Relaxed surfaces of Zr2N (P42/mnm)

Miller indices refer to the conventional cell with roughly a = 5.4 Å, c = 3.3 Å. A slab's termination, or an adsorbate's site, needn't be the most stable one. Unless it was free, the lattice is the bulk crystal's, which may come from another functional.

A (110) slab (6 N and 12 Zr atoms), relaxed in r2SCAN:
18
Lattice="3.3033 0 0 0 7.657 0 0 0 25.771" pbc="T T F"
Zr 0 0 7.667
Zr 1.652 2.3 9.044
N 0 3.828 9.027
Zr 1.652 5.357 9.044
N 1.652 0 9.074
Zr 0 0 10.624
Zr 0 3.828 11.344
N 0 0 12.886
Zr 1.652 1.562 12.886
N 1.652 3.828 12.886
Zr 1.652 6.095 12.886
Zr 0 3.828 14.427
Zr 0 0 15.147
N 1.652 0 16.697
Zr 1.652 2.3 16.727
N 0 3.828 16.744
Zr 1.652 5.357 16.727
Zr 0 0 18.104

A (110) slab with H added as an adsorbate (1 H, 12 N and 24 Zr atoms), relaxed in r2SCAN with the first 22 atoms held:
37
Lattice="6.6066 0 0 0 7.657 0 0 0 25.771" pbc="T T F"
Zr 0 0 6.417
Zr 3.303 0 6.417
N 1.652 0 7.824
N 4.955 0 7.824
Zr 1.652 2.3 7.794
Zr 4.955 2.3 7.794
N 0 3.828 7.777
N 3.303 3.828 7.777
Zr 1.652 5.357 7.794
Zr 4.955 5.357 7.794
Zr 0 0 9.374
Zr 3.303 0 9.374
Zr 0 3.828 10.094
Zr 3.303 3.828 10.094
N 0 0 11.636
N 3.303 0 11.636
Zr 1.652 1.562 11.636
Zr 4.955 1.562 11.636
N 1.652 3.828 11.636
N 4.955 3.828 11.636
Zr 1.652 6.095 11.636
Zr 4.955 6.095 11.636
Zr 0.005 3.829 13.175
Zr 3.299 3.828 13.175
Zr 3.31 0 13.9
Zr 6.6 0 13.9
N 4.955 0 15.446
Zr 1.652 2.307 15.428
Zr 1.652 5.35 15.428
N 1.652 0 15.452
Zr 4.955 2.291 15.477
N 3.307 3.828 15.489
N 6.603 3.828 15.489
Zr 4.955 5.366 15.477
Zr 0.048 0 16.889
Zr 3.255 0 16.889
H 1.652 0.003 18.193

A (110) slab with H added as an adsorbate (1 H, 12 N and 24 Zr atoms), relaxed in r2SCAN with the first 22 atoms held:
37
Lattice="6.6066 0 0 0 7.657 0 0 0 25.771" pbc="T T F"
Zr 0 0 6.417
Zr 3.303 0 6.417
N 1.652 0 7.824
N 4.955 0 7.824
Zr 1.652 2.3 7.794
Zr 4.955 2.3 7.794
N 0 3.828 7.777
N 3.303 3.828 7.777
Zr 1.652 5.357 7.794
Zr 4.955 5.357 7.794
Zr 0 0 9.374
Zr 3.303 0 9.374
Zr 0 3.828 10.094
Zr 3.303 3.828 10.094
N 0 0 11.636
N 3.303 0 11.636
Zr 1.652 1.562 11.636
Zr 4.955 1.562 11.636
N 1.652 3.828 11.636
N 4.955 3.828 11.636
Zr 1.652 6.095 11.636
Zr 4.955 6.095 11.636
Zr 0.003 3.822 13.179
Zr 3.301 3.822 13.179
Zr 3.313 0.017 13.893
Zr 6.597 0.017 13.893
N 1.652 0.022 15.412
Zr 4.955 5.377 15.43
N 4.955 0.033 15.478
Zr 1.652 2.317 15.492
Zr 4.955 2.326 15.494
N 3.306 3.839 15.505
N 6.604 3.839 15.505
Zr 1.652 5.385 15.466
Zr 0.025 7.63 16.862
Zr 3.278 7.63 16.862
H 1.652 6.43 17.599

A (110) slab with S added as an adsorbate (12 N, 1 S and 24 Zr atoms), relaxed in r2SCAN with the first 22 atoms held:
37
Lattice="6.6066 0 0 0 7.657 0 0 0 25.771" pbc="T T F"
Zr 0 0 6.417
Zr 3.303 0 6.417
N 1.652 0 7.824
N 4.955 0 7.824
Zr 1.652 2.3 7.794
Zr 4.955 2.3 7.794
N 0 3.828 7.777
N 3.303 3.828 7.777
Zr 1.652 5.357 7.794
Zr 4.955 5.357 7.794
Zr 0 0 9.374
Zr 3.303 0 9.374
Zr 0 3.828 10.094
Zr 3.303 3.828 10.094
N 0 0 11.636
N 3.303 0 11.636
Zr 1.652 1.562 11.636
Zr 4.955 1.562 11.636
N 1.652 3.828 11.636
N 4.955 3.828 11.636
Zr 1.652 6.095 11.636
Zr 4.955 6.095 11.636
Zr 0.001 3.834 13.182
Zr 3.302 3.834 13.182
Zr 3.306 7.646 13.897
Zr 6.604 7.646 13.897
Zr 4.955 2.277 15.391
N 4.955 7.623 15.438
N 1.652 7.65 15.438
N 3.306 3.828 15.505
N 6.604 3.828 15.505
Zr 1.652 5.349 15.465
Zr 4.955 5.328 15.498
Zr 1.652 2.306 15.564
Zr 0.007 0.059 16.892
Zr 3.296 0.059 16.892
S 1.652 1.408 18.233

A (110) slab with S added as an adsorbate (12 N, 1 S and 24 Zr atoms), relaxed in r2SCAN with the first 22 atoms held:
37
Lattice="6.6066 0 0 0 7.657 0 0 0 25.771" pbc="T T F"
Zr 0 0 6.417
Zr 3.303 0 6.417
N 1.652 0 7.824
N 4.955 0 7.824
Zr 1.652 2.3 7.794
Zr 4.955 2.3 7.794
N 0 3.828 7.777
N 3.303 3.828 7.777
Zr 1.652 5.357 7.794
Zr 4.955 5.357 7.794
Zr 0 0 9.374
Zr 3.303 0 9.374
Zr 0 3.828 10.094
Zr 3.303 3.828 10.094
N 0 0 11.636
N 3.303 0 11.636
Zr 1.652 1.562 11.636
Zr 4.955 1.562 11.636
N 1.652 3.828 11.636
N 4.955 3.828 11.636
Zr 1.652 6.095 11.636
Zr 4.955 6.095 11.636
Zr 0.005 3.828 13.18
Zr 3.298 3.828 13.18
Zr 3.305 0 13.901
Zr 6.605 0 13.901
N 4.955 0 15.447
Zr 1.652 2.313 15.43
Zr 1.652 5.344 15.43
N 1.652 0 15.47
Zr 4.955 2.299 15.455
N 3.311 3.828 15.493
N 6.599 3.828 15.493
Zr 4.955 5.358 15.455
Zr 0.04 0 16.917
Zr 3.263 0 16.917
S 1.652 0 18.771

A (210) slab (16 N and 32 Zr atoms), relaxed in r2SCAN with the first 22 atoms held:
48
Lattice="6.6066 0 0 0 12.1067 0 0 0 24.6854" pbc="T T F"
Zr 1.652 8.208 10.64
Zr 4.955 8.208 10.64
Zr 0 1.703 10.866
Zr 3.303 1.703 10.866
N 0 9.685 11.132
N 3.303 9.685 11.132
Zr 0 5.561 11.398
Zr 3.303 5.561 11.398
Zr 1.652 11.163 11.624
Zr 4.955 11.163 11.624
N 1.652 1.211 12.343
N 4.955 1.211 12.343
Zr 1.652 3.366 13.061
Zr 4.955 3.366 13.061
Zr 0 8.967 13.287
Zr 3.303 8.967 13.287
N 0 4.843 13.553
N 3.303 4.843 13.553
Zr 0 0.718 13.82
Zr 3.303 0.718 13.82
Zr 1.652 6.32 14.046
Zr 4.955 6.32 14.046
N 1.652 10.979 7.972
Zr 1.652 0.87 8.355
Zr 4.955 0.889 8.42
N 3.332 2.295 8.598
N 6.578 2.295 8.598
Zr 0.002 6.575 8.558
Zr 3.301 6.575 8.558
Zr 0.036 10.121 8.9
Zr 3.268 10.121 8.9
Zr 4.955 3.851 9.142
Zr 1.652 3.844 9.151
N 1.652 6.042 9.876
N 4.955 6.05 9.871
N 1.652 8.478 14.814
N 4.955 8.486 14.809
Zr 1.652 10.677 15.544
Zr 4.955 10.684 15.534
Zr 3.339 4.407 15.786
Zr 6.571 4.407 15.786
N 0.029 0.127 16.088
N 3.274 0.127 16.088
Zr 3.306 7.954 16.128
Zr 6.604 7.954 16.128
Zr 1.652 1.532 16.266
Zr 4.955 1.552 16.331
N 4.955 3.549 16.713

A (210) slab with H added as an adsorbate (1 H, 16 N and 32 Zr atoms), relaxed in r2SCAN with the first 25 atoms held:
49
Lattice="6.6066 0 0 0 12.1067 0 0 0 24.6854" pbc="T T F"
N 1.652 10.979 6.722
Zr 1.652 0.87 7.105
Zr 4.955 0.889 7.17
N 3.332 2.295 7.348
N 6.578 2.295 7.348
Zr 0.002 6.575 7.308
Zr 3.301 6.575 7.308
Zr 0.036 10.121 7.65
Zr 3.268 10.121 7.65
Zr 1.652 3.844 7.901
Zr 4.955 3.851 7.892
N 1.652 6.042 8.626
N 4.955 6.05 8.621
Zr 1.652 8.208 9.39
Zr 4.955 8.208 9.39
Zr 0 1.703 9.616
Zr 3.303 1.703 9.616
N 0 9.685 9.882
N 3.303 9.685 9.882
Zr 0 5.561 10.148
Zr 3.303 5.561 10.148
Zr 1.652 11.163 10.374
Zr 4.955 11.163 10.374
N 1.652 1.211 11.093
N 4.955 1.211 11.093
Zr 1.65 3.357 11.944
Zr 4.953 3.359 11.9
Zr 0.001 9.115 12.081
Zr 3.302 9.12 12.094
N 0 4.861 12.319
N 3.301 4.868 12.318
Zr 0 0.621 12.541
Zr 3.302 0.645 12.523
Zr 1.646 6.436 12.672
Zr 4.961 6.443 12.692
N 1.647 8.564 13.583
N 4.959 8.569 13.592
Zr 1.641 10.731 14.422
Zr 4.967 10.725 14.397
Zr 3.307 4.588 14.544
Zr 6.597 4.56 14.545
N 3.275 0.21 14.829
N 0.033 0.281 14.855
Zr 1.657 1.66 14.925
Zr 0.009 7.938 14.88
Zr 3.297 7.974 14.876
Zr 4.95 1.642 15.006
N 4.941 3.652 15.33
H 6.603 9.869 15.466

A (210) slab with H added as an adsorbate (1 H, 16 N and 32 Zr atoms), relaxed in r2SCAN with the first 25 atoms held:
49
Lattice="6.6066 0 0 0 12.1067 0 0 0 24.6854" pbc="T T F"
N 1.652 10.979 6.722
Zr 1.652 0.87 7.105
Zr 4.955 0.889 7.17
N 3.332 2.295 7.348
N 6.578 2.295 7.348
Zr 0.002 6.575 7.308
Zr 3.301 6.575 7.308
Zr 0.036 10.121 7.65
Zr 3.268 10.121 7.65
Zr 1.652 3.844 7.901
Zr 4.955 3.851 7.892
N 1.652 6.042 8.626
N 4.955 6.05 8.621
Zr 1.652 8.208 9.39
Zr 4.955 8.208 9.39
Zr 0 1.703 9.616
Zr 3.303 1.703 9.616
N 0 9.685 9.882
N 3.303 9.685 9.882
Zr 0 5.561 10.148
Zr 3.303 5.561 10.148
Zr 1.652 11.163 10.374
Zr 4.955 11.163 10.374
N 1.652 1.211 11.093
N 4.955 1.211 11.093
Zr 1.652 3.357 11.949
Zr 4.955 3.366 11.904
Zr 0.002 9.106 12.083
Zr 3.301 9.106 12.083
N 3.316 4.866 12.329
N 6.594 4.866 12.329
Zr 3.306 0.628 12.534
Zr 6.604 0.628 12.534
Zr 1.652 6.425 12.661
Zr 4.955 6.457 12.668
N 1.652 8.543 13.565
N 4.955 8.562 13.576
Zr 1.652 10.725 14.389
Zr 4.955 10.722 14.361
Zr 0.023 4.544 14.547
Zr 3.281 4.545 14.546
N 0.038 0.215 14.853
N 3.265 0.215 14.853
Zr 1.652 1.663 14.945
Zr 0.008 7.964 14.869
Zr 3.295 7.964 14.869
Zr 4.955 1.616 15.007
N 4.955 3.638 15.306
H 1.652 3.686 15.703

A (210) slab with H added as an adsorbate (1 H, 16 N and 32 Zr atoms), relaxed in r2SCAN with the first 25 atoms held:
49
Lattice="6.6066 0 0 0 12.1067 0 0 0 24.6854" pbc="T T F"
N 1.652 10.979 6.722
Zr 1.652 0.87 7.105
Zr 4.955 0.889 7.17
N 3.332 2.295 7.348
N 6.578 2.295 7.348
Zr 0.002 6.575 7.308
Zr 3.301 6.575 7.308
Zr 0.036 10.121 7.65
Zr 3.268 10.121 7.65
Zr 1.652 3.844 7.901
Zr 4.955 3.851 7.892
N 1.652 6.042 8.626
N 4.955 6.05 8.621
Zr 1.652 8.208 9.39
Zr 4.955 8.208 9.39
Zr 0 1.703 9.616
Zr 3.303 1.703 9.616
N 0 9.685 9.882
N 3.303 9.685 9.882
Zr 0 5.561 10.148
Zr 3.303 5.561 10.148
Zr 1.652 11.163 10.374
Zr 4.955 11.163 10.374
N 1.652 1.211 11.093
N 4.955 1.211 11.093
Zr 1.652 3.352 11.945
Zr 4.955 3.356 11.89
Zr 0.004 9.09 12.084
Zr 3.299 9.09 12.084
N 0.001 4.86 12.318
N 3.302 4.86 12.318
Zr 3.308 0.627 12.537
Zr 6.602 0.627 12.537
Zr 1.652 6.428 12.707
Zr 4.955 6.431 12.682
N 1.651 8.54 13.571
N 4.955 8.565 13.569
Zr 1.652 10.709 14.345
Zr 4.955 10.746 14.31
Zr 3.32 4.56 14.536
Zr 6.589 4.561 14.536
N 0.031 0.207 14.852
N 3.273 0.207 14.852
Zr 1.652 1.612 14.949
Zr 3.358 7.964 14.918
Zr 6.551 7.964 14.919
Zr 4.955 1.622 15.01
N 4.955 3.639 15.353
H 4.96 7.997 16.227

A (210) slab (16 N and 32 Zr atoms), relaxed in r2SCAN with the first 25 atoms held:
48
Lattice="6.6066 0 0 0 12.1067 0 0 0 24.6854" pbc="T T F"
N 1.652 10.979 6.722
Zr 1.652 0.87 7.105
Zr 4.955 0.889 7.17
N 3.332 2.295 7.348
N 6.578 2.295 7.348
Zr 0.002 6.575 7.308
Zr 3.301 6.575 7.308
Zr 0.036 10.121 7.65
Zr 3.268 10.121 7.65
Zr 1.652 3.844 7.901
Zr 4.955 3.851 7.892
N 1.652 6.042 8.626
N 4.955 6.05 8.621
Zr 1.652 8.208 9.39
Zr 4.955 8.208 9.39
Zr 0 1.703 9.616
Zr 3.303 1.703 9.616
N 0 9.685 9.882
N 3.303 9.685 9.882
Zr 0 5.561 10.148
Zr 3.303 5.561 10.148
Zr 1.652 11.163 10.374
Zr 4.955 11.163 10.374
N 1.652 1.211 11.093
N 4.955 1.211 11.093
Zr 4.955 3.359 11.904
Zr 1.652 3.354 11.951
Zr -0.001 9.105 12.084
Zr 3.304 9.105 12.084
N -0.001 4.864 12.32
N 3.304 4.864 12.32
Zr 0 0.63 12.534
Zr 3.304 0.63 12.534
Zr 1.652 6.43 12.679
Zr 4.955 6.442 12.684
N 1.651 8.551 13.573
N 4.955 8.56 13.574
Zr 1.652 10.728 14.376
Zr 4.955 10.728 14.362
Zr 3.314 4.595 14.545
Zr 6.596 4.595 14.545
N 0.029 0.218 14.853
N 3.274 0.218 14.853
Zr 1.652 1.634 14.944
Zr 0.002 7.978 14.878
Zr 3.3 7.978 14.877
Zr 4.955 1.636 15.006
N 4.955 3.652 15.321

A (210) slab with S added as an adsorbate (16 N, 1 S and 32 Zr atoms), relaxed in r2SCAN with the first 25 atoms held:
49
Lattice="6.6066 0 0 0 12.1067 0 0 0 24.6854" pbc="T T F"
N 1.652 10.979 6.722
Zr 1.652 0.87 7.105
Zr 4.955 0.889 7.17
N 3.332 2.295 7.348
N 6.578 2.295 7.348
Zr 0.002 6.575 7.308
Zr 3.301 6.575 7.308
Zr 0.036 10.121 7.65
Zr 3.268 10.121 7.65
Zr 1.652 3.844 7.901
Zr 4.955 3.851 7.892
N 1.652 6.042 8.626
N 4.955 6.05 8.621
Zr 1.652 8.208 9.39
Zr 4.955 8.208 9.39
Zr 0 1.703 9.616
Zr 3.303 1.703 9.616
N 0 9.685 9.882
N 3.303 9.685 9.882
Zr 0 5.561 10.148
Zr 3.303 5.561 10.148
Zr 1.652 11.163 10.374
Zr 4.955 11.163 10.374
N 1.652 1.211 11.093
N 4.955 1.211 11.093
Zr 1.652 3.346 11.929
Zr 4.955 3.354 11.887
Zr 0.002 9.087 12.068
Zr 3.301 9.087 12.068
N 0 4.855 12.328
N 3.303 4.855 12.328
Zr 0 0.636 12.536
Zr 3.303 0.636 12.536
Zr 1.652 6.402 12.725
Zr 4.955 6.415 12.711
N 4.955 8.56 13.54
N 1.652 8.567 13.57
Zr 4.955 10.723 14.34
Zr 1.652 10.733 14.351
Zr 3.342 4.525 14.563
Zr 6.568 4.525 14.563
N 0.031 0.198 14.846
N 3.272 0.198 14.846
Zr 1.652 1.616 14.94
Zr 3.324 8 14.876
Zr 6.586 8 14.876
Zr 4.955 1.603 15.028
N 4.955 3.594 15.41
S 1.652 6.158 15.685

A (110) slab with O added as an adsorbate (12 N, 1 O and 24 Zr atoms), relaxed in r2SCAN with the first 22 atoms held:
37
Lattice="6.6066 0 0 0 7.657 0 0 0 25.771" pbc="T T F"
Zr 0 0 6.417
Zr 3.303 0 6.417
N 1.652 0 7.824
N 4.955 0 7.824
Zr 1.652 2.3 7.794
Zr 4.955 2.3 7.794
N 0 3.828 7.777
N 3.303 3.828 7.777
Zr 1.652 5.357 7.794
Zr 4.955 5.357 7.794
Zr 0 0 9.374
Zr 3.303 0 9.374
Zr 0 3.828 10.094
Zr 3.303 3.828 10.094
N 0 0 11.636
N 3.303 0 11.636
Zr 1.652 1.562 11.636
Zr 4.955 1.562 11.636
N 1.652 3.828 11.636
N 4.955 3.828 11.636
Zr 1.652 6.095 11.636
Zr 4.955 6.095 11.636
Zr 3.305 3.818 13.188
Zr 6.605 3.818 13.188
Zr 3.314 0.019 13.894
Zr 6.596 0.019 13.894
N 1.652 0.032 15.35
Zr 4.955 5.395 15.381
N 4.955 0.045 15.469
Zr 1.652 2.305 15.48
Zr 4.955 2.334 15.52
N 0.007 3.835 15.525
N 3.296 3.835 15.525
Zr 1.652 5.362 15.603
Zr 0.052 7.557 16.896
Zr 3.252 7.557 16.896
O 1.652 6.452 17.618

A (210) slab with O added as an adsorbate (16 N, 1 O and 32 Zr atoms), relaxed in r2SCAN with the first 25 atoms held:
49
Lattice="6.6066 0 0 0 12.1067 0 0 0 24.6854" pbc="T T F"
N 1.652 10.979 6.722
Zr 1.652 0.87 7.105
Zr 4.955 0.889 7.17
N 3.332 2.295 7.348
N 6.578 2.295 7.348
Zr 0.002 6.575 7.308
Zr 3.301 6.575 7.308
Zr 0.036 10.121 7.65
Zr 3.268 10.121 7.65
Zr 1.652 3.844 7.901
Zr 4.955 3.851 7.892
N 1.652 6.042 8.626
N 4.955 6.05 8.621
Zr 1.652 8.208 9.39
Zr 4.955 8.208 9.39
Zr 0 1.703 9.616
Zr 3.303 1.703 9.616
N 0 9.685 9.882
N 3.303 9.685 9.882
Zr 0 5.561 10.148
Zr 3.303 5.561 10.148
Zr 1.652 11.163 10.374
Zr 4.955 11.163 10.374
N 1.652 1.211 11.093
N 4.955 1.211 11.093
Zr 4.955 3.358 11.941
Zr 1.652 3.349 11.959
Zr 3.306 9.124 12.08
Zr 6.604 9.124 12.08
N 3.314 4.881 12.345
N 6.596 4.881 12.345
Zr 3.305 0.617 12.531
Zr 6.605 0.617 12.531
Zr 1.652 6.449 12.648
Zr 4.955 6.478 12.655
N 1.652 8.598 13.548
N 4.955 8.575 13.609
Zr 1.652 10.736 14.405
Zr 4.955 10.736 14.393
Zr 0.029 4.68 14.564
Zr 3.274 4.68 14.564
N 0.027 0.237 14.859
N 3.276 0.237 14.859
Zr 1.652 1.661 14.921
Zr 0.028 7.919 14.851
Zr 3.275 7.919 14.851
Zr 4.955 1.668 14.98
O 1.651 6.237 15.025
N 4.955 3.699 15.221

A (210) slab with O added as an adsorbate (16 N, 1 O and 32 Zr atoms), relaxed in r2SCAN with the first 25 atoms held:
49
Lattice="6.6066 0 0 0 12.1067 0 0 0 24.6854" pbc="T T F"
N 1.652 10.979 6.722
Zr 1.652 0.87 7.105
Zr 4.955 0.889 7.17
N 3.332 2.295 7.348
N 6.578 2.295 7.348
Zr 0.002 6.575 7.308
Zr 3.301 6.575 7.308
Zr 0.036 10.121 7.65
Zr 3.268 10.121 7.65
Zr 1.652 3.844 7.901
Zr 4.955 3.851 7.892
N 1.652 6.042 8.626
N 4.955 6.05 8.621
Zr 1.652 8.208 9.39
Zr 4.955 8.208 9.39
Zr 0 1.703 9.616
Zr 3.303 1.703 9.616
N 0 9.685 9.882
N 3.303 9.685 9.882
Zr 0 5.561 10.148
Zr 3.303 5.561 10.148
Zr 1.652 11.163 10.374
Zr 4.955 11.163 10.374
N 1.652 1.211 11.093
N 4.955 1.211 11.093
Zr 1.652 3.361 11.866
Zr 4.954 3.352 11.887
Zr 0.004 9.091 12.073
Zr 3.299 9.091 12.073
N 3.322 4.874 12.342
N 6.588 4.874 12.342
Zr 0 0.637 12.549
Zr 3.303 0.637 12.549
Zr 4.955 6.444 12.639
Zr 1.651 6.418 12.671
N 1.652 8.533 13.566
N 4.955 8.538 13.563
Zr 1.653 10.699 14.365
Zr 4.956 10.69 14.361
Zr 0.03 4.534 14.577
Zr 3.271 4.535 14.577
N 0.028 0.168 14.876
N 3.275 0.164 14.876
Zr 3.307 7.939 14.853
Zr 6.603 7.94 14.853
Zr 1.652 1.588 15.028
Zr 4.954 1.567 15.013
N 4.954 3.6 15.263
O 1.65 3.626 15.545
